Relaxed structures: Fm-3m ThN(100) on P4mm PbTiO3(100)

5 cells of ThN(100) on 4 of PbTiO3(100), with [031] along [010]; the film is strained by +1.3% and −4.5% in the plane and +1.5% along its normal. The learned potential PET-MAD placed the film on the substrate, for up to three pairs of terminations. DFT then relaxed up to 6 Å on each side of the interface, with the rest of the substrate held and the rest of the film rigid, and the same atoms of each slab alone.

The interface (25 N, 60 O, 20 Pb, 25 Th and 20 Ti atoms), relaxed in r2SCAN+rVV10:
150
Lattice="7.7907 0 0 0 8.2659 0 0 0 43.2" pbc="T T F"
O 1.945 2.581 6.517
O 5.841 2.581 6.517
Pb 0.01 3.959 6.529
Pb 3.905 3.959 6.529
O 1.945 6.714 6.517
O 5.841 6.714 6.517
Pb 0.01 8.092 6.529
Pb 3.905 8.092 6.529
O 1.941 0.439 8.378
O 5.837 0.439 8.378
Ti 1.952 2.214 8.365
Ti 5.847 2.214 8.365
O 3.893 2.579 8.397
O 7.788 2.579 8.397
O 1.941 4.572 8.378
O 5.837 4.572 8.378
Ti 1.952 6.347 8.365
Ti 5.847 6.347 8.365
O 3.893 6.712 8.397
O 7.788 6.712 8.397
O 1.944 2.558 10.369
O 5.839 2.558 10.369
Pb 0.008 4.118 10.393
Pb 3.903 4.118 10.393
O 1.944 6.691 10.369
O 5.839 6.691 10.369
Pb 0.008 8.251 10.393
Pb 3.903 8.251 10.393
O 1.948 0.443 12.303
O 5.843 0.443 12.303
Ti 1.948 2.231 12.303
Ti 5.843 2.231 12.303
O 0 2.542 12.303
O 3.895 2.542 12.303
O 1.948 4.576 12.303
O 5.843 4.576 12.303
Ti 1.948 6.364 12.303
Ti 5.843 6.364 12.303
O 0 6.676 12.303
O 3.895 6.676 12.303
Pb 0 0.016 14.251
Pb 3.895 0.016 14.251
O 1.948 2.542 14.251
O 5.843 2.542 14.251
Pb 0 4.149 14.251
Pb 3.895 4.149 14.251
O 1.948 6.676 14.251
O 5.843 6.676 14.251
O 1.948 0.443 16.198
O 5.843 0.443 16.198
Ti 1.948 2.231 16.198
Ti 5.843 2.231 16.198
O 0 2.542 16.198
O 3.895 2.542 16.198
O 1.948 4.576 16.198
O 5.843 4.576 16.198
Ti 1.948 6.364 16.198
Ti 5.843 6.364 16.198
O 0 6.676 16.198
O 3.895 6.676 16.198
Pb 0 0.016 18.146
Pb 3.895 0.016 18.146
O 1.948 2.542 18.146
O 5.843 2.542 18.146
Pb 0 4.149 18.146
Pb 3.895 4.149 18.146
O 1.948 6.676 18.146
O 5.843 6.676 18.146
O 0.009 2.409 20.054
Ti 1.894 2.438 20.099
Ti 5.9 2.392 20.116
O 1.904 4.503 20.081
Ti 1.917 6.307 20.077
Ti 5.845 6.319 20.098
O 3.88 6.689 20.134
O 7.777 6.722 20.074
O 1.981 0.466 20.195
O 5.752 0.489 20.173
O 5.819 4.53 20.17
O 3.896 2.545 20.275
Pb 3.871 0.29 21.549
Pb 0.099 0.223 21.679
O 6.118 2.404 22.145
O 1.773 6.626 22.062
O 5.925 6.71 22.088
O 1.856 2.342 22.187
Pb 3.709 4.072 22.182
Pb 7.77 4.248 23.041
Ti 2.608 6.355 23.689
Ti 5.216 2.373 23.76
Ti 1.861 1.501 23.884
Ti 5.927 7.191 23.851
O 5.777 0.686 24.504
O 1.922 4.927 24.516
O 5.938 3.755 24.627
O 4.382 6.53 24.567
O 1.994 7.94 24.555
O 3.424 2.043 24.68
O 0.58 2.484 24.673
O 7.182 6.232 24.675
Th 3.881 0.22 26.502
Th 2.301 3.533 26.529
Th 5.477 5.18 26.539
Th 6.998 1.912 26.584
Th 0.77 6.813 26.569
N 1.572 1.068 27.01
N 4.698 2.719 27.033
N 0.009 4.371 27.023
N 3.08 6.036 27.015
N 6.194 7.668 27.011
N 3.884 0.23 29.108
N 7.008 1.888 29.138
N 2.327 3.546 29.144
N 5.446 5.189 29.146
N 0.766 6.845 29.145
Th 1.559 1.059 29.338
Th 4.658 2.711 29.342
Th 3.111 6.021 29.338
Th 6.214 7.672 29.338
Th 7.783 4.366 29.36
Th 3.885 0.234 31.956
N 1.548 1.06 31.956
Th 7.001 1.887 31.956
N 4.664 2.714 31.956
Th 2.327 3.54 31.956
N 7.78 4.367 31.956
Th 5.443 5.193 31.956
N 3.106 6.02 31.956
Th 0.769 6.846 31.956
N 6.222 7.673 31.956
Th 1.551 1.056 34.492
Th 4.667 2.709 34.492
Th 7.784 4.362 34.492
Th 3.109 6.015 34.492
Th 6.226 7.668 34.492
N 3.889 0.233 34.639
N 7.006 1.886 34.639
N 2.331 3.539 34.639
N 5.447 5.192 34.639
N 0.773 6.845 34.639
N 1.555 1.064 36.96
N 4.671 2.717 36.96
N 7.787 4.37 36.96
N 3.113 6.023 36.96
N 6.229 7.676 36.96
Th 3.891 0.225 37.053
Th 7.007 1.879 37.053
Th 2.333 3.532 37.053
Th 5.449 5.185 37.053
Th 0.775 6.838 37.053

The strained slab of Fm-3m ThN(100) alone (25 N and 25 Th atoms), relaxed in r2SCAN+rVV10:
50
Lattice="7.7907 0 0 0 8.2659 0 0 0 24" pbc="T T F"
N 1.424 1.046 6.81
N 4.541 2.698 6.81
N 7.657 4.352 6.809
N 2.982 6.005 6.809
N 6.099 7.658 6.809
Th 3.761 0.218 6.858
Th 6.877 1.871 6.858
Th 2.203 3.524 6.858
Th 5.319 5.177 6.858
Th 0.645 6.83 6.858
N 3.761 0.218 9.362
Th 1.424 1.044 9.421
N 6.878 1.871 9.362
Th 4.54 2.698 9.421
N 2.203 3.524 9.362
Th 7.657 4.351 9.421
N 5.319 5.177 9.363
Th 2.982 6.004 9.421
N 0.645 6.831 9.362
Th 6.098 7.657 9.421
Th 3.762 0.217 12
N 1.424 1.044 12
Th 6.878 1.871 12
N 4.541 2.697 12
Th 2.204 3.524 12
N 7.657 4.35 12
Th 5.32 5.177 12
N 2.983 6.004 12
Th 0.645 6.83 12
N 6.099 7.657 12
Th 1.428 1.039 14.536
Th 4.544 2.692 14.536
Th 7.66 4.346 14.536
Th 2.986 5.999 14.536
Th 6.102 7.652 14.536
N 3.766 0.216 14.682
N 6.882 1.869 14.682
N 2.208 3.523 14.682
N 5.324 5.176 14.682
N 0.65 6.829 14.682
N 1.431 1.047 17.004
N 4.547 2.7 17.004
N 7.664 4.354 17.004
N 2.989 6.007 17.004
N 6.105 7.66 17.004
Th 3.767 0.209 17.097
Th 6.884 1.862 17.097
Th 2.209 3.515 17.097
Th 5.326 5.168 17.097
Th 0.651 6.822 17.097

The interface (25 N, 60 O, 20 Pb, 25 Th and 20 Ti atoms), relaxed in r2SCAN+rVV10:
150
Lattice="7.7907 0 0 0 8.2659 0 0 0 44.8" pbc="T T F"
O 0.003 2.51 7.215
O 3.898 2.51 7.215
O 0.003 6.643 7.215
O 3.898 6.643 7.215
O 1.948 0.468 7.325
O 5.844 0.468 7.325
O 1.948 4.601 7.325
O 5.844 4.601 7.325
Ti 1.945 2.236 7.403
Ti 5.841 2.236 7.403
Ti 1.945 6.369 7.403
Ti 5.841 6.369 7.403
Pb 0 0.076 9.068
Pb 3.895 0.076 9.068
Pb 0 4.209 9.068
Pb 3.895 4.209 9.068
O 1.948 2.512 9.213
O 5.843 2.512 9.213
O 1.948 6.645 9.213
O 5.843 6.645 9.213
O 1.946 0.462 11.179
O 5.841 0.462 11.179
Ti 1.941 2.227 11.199
Ti 5.837 2.227 11.199
O 0.001 2.549 11.176
O 3.896 2.549 11.176
O 1.946 4.594 11.179
O 5.841 4.594 11.179
Ti 1.941 6.36 11.199
Ti 5.837 6.36 11.199
O 0.001 6.682 11.176
O 3.896 6.682 11.176
Pb 0 0.016 13.112
Pb 3.895 0.016 13.112
O 1.948 2.542 13.112
O 5.843 2.542 13.112
Pb 0 4.149 13.112
Pb 3.895 4.149 13.112
O 1.948 6.676 13.112
O 5.843 6.676 13.112
O 1.948 0.443 15.06
O 5.843 0.443 15.06
Ti 1.948 2.231 15.06
Ti 5.843 2.231 15.06
O 0 2.542 15.06
O 3.895 2.542 15.06
O 1.948 4.576 15.06
O 5.843 4.576 15.06
Ti 1.948 6.364 15.06
Ti 5.843 6.364 15.06
O 0 6.676 15.06
O 3.895 6.676 15.06
Pb 0 0.016 17.007
Pb 3.895 0.016 17.007
O 1.948 2.542 17.007
O 5.843 2.542 17.007
Pb 0 4.149 17.007
Pb 3.895 4.149 17.007
O 1.948 6.676 17.007
O 5.843 6.676 17.007
O 1.948 0.443 18.955
O 5.843 0.443 18.955
Ti 1.948 2.231 18.955
Ti 5.843 2.231 18.955
O 0 2.542 18.955
O 3.895 2.542 18.955
O 1.948 4.576 18.955
O 5.843 4.576 18.955
Ti 1.948 6.364 18.955
Ti 5.843 6.364 18.955
O 0 6.676 18.955
O 3.895 6.676 18.955
Pb 3.89 0.009 20.832
Pb 0.027 0.05 20.769
Pb 3.87 4.149 20.801
Pb 0.005 4.17 20.789
O 1.874 2.541 20.903
O 5.86 2.607 20.913
O 1.926 6.63 20.91
O 5.926 6.686 20.92
O 1.894 0.325 22.805
O 5.913 0.451 22.813
O 3.845 2.488 22.763
O 3.953 6.548 22.771
Ti 1.945 2.293 22.905
Ti 5.796 2.345 22.886
Ti 2.006 6.531 22.9
Ti 5.847 6.573 22.878
O 7.745 2.489 23.028
O 1.905 4.465 23.012
O 5.872 4.592 23.034
O 0.051 6.539 23.072
Pb 0.006 0.288 24.37
Pb -0.001 4.434 24.379
Pb 3.88 4.413 24.372
Pb 3.915 0.297 24.587
O 5.512 2.467 24.845
O 1.983 2.134 24.851
O 2.31 6.607 24.861
O 5.814 6.976 24.878
Th 1.584 1.368 27.174
Th 4.855 2.847 27.186
Th 2.991 6.12 27.179
Th 6.248 7.618 27.207
N 3.911 0.348 27.385
N 7.084 1.893 27.514
N 2.453 3.695 27.468
N 5.383 5.265 27.459
N 0.748 7.052 27.515
Th 0.023 4.499 27.622
N 1.615 1.2 29.805
N 4.712 2.789 29.817
N 3.128 6.176 29.812
N 6.223 7.776 29.828
Th 3.916 0.351 29.924
Th 7.054 1.995 29.974
Th 2.392 3.672 29.962
Th 5.45 5.297 29.964
Th 0.788 6.975 29.975
N 0.027 4.484 30.073
N 3.921 0.351 32.556
Th 1.584 1.177 32.556
N 7.037 2.004 32.556
Th 4.7 2.83 32.556
N 2.363 3.657 32.556
Th 0.026 4.484 32.556
N 5.479 5.31 32.556
Th 3.142 6.137 32.556
N 0.805 6.963 32.556
Th 6.258 7.79 32.556
Th 3.924 0.346 35.092
Th 7.04 1.999 35.092
Th 2.366 3.652 35.092
Th 5.482 5.305 35.092
Th 0.808 6.958 35.092
N 1.588 1.176 35.238
N 4.704 2.829 35.238
N 0.03 4.482 35.238
N 3.146 6.136 35.238
N 6.263 7.789 35.238
N 3.928 0.354 37.56
N 7.044 2.007 37.56
N 2.37 3.66 37.56
N 5.486 5.313 37.56
N 0.811 6.967 37.56
Th 1.59 1.169 37.653
Th 4.706 2.822 37.653
Th 0.031 4.475 37.653
Th 3.148 6.128 37.653
Th 6.264 7.781 37.653
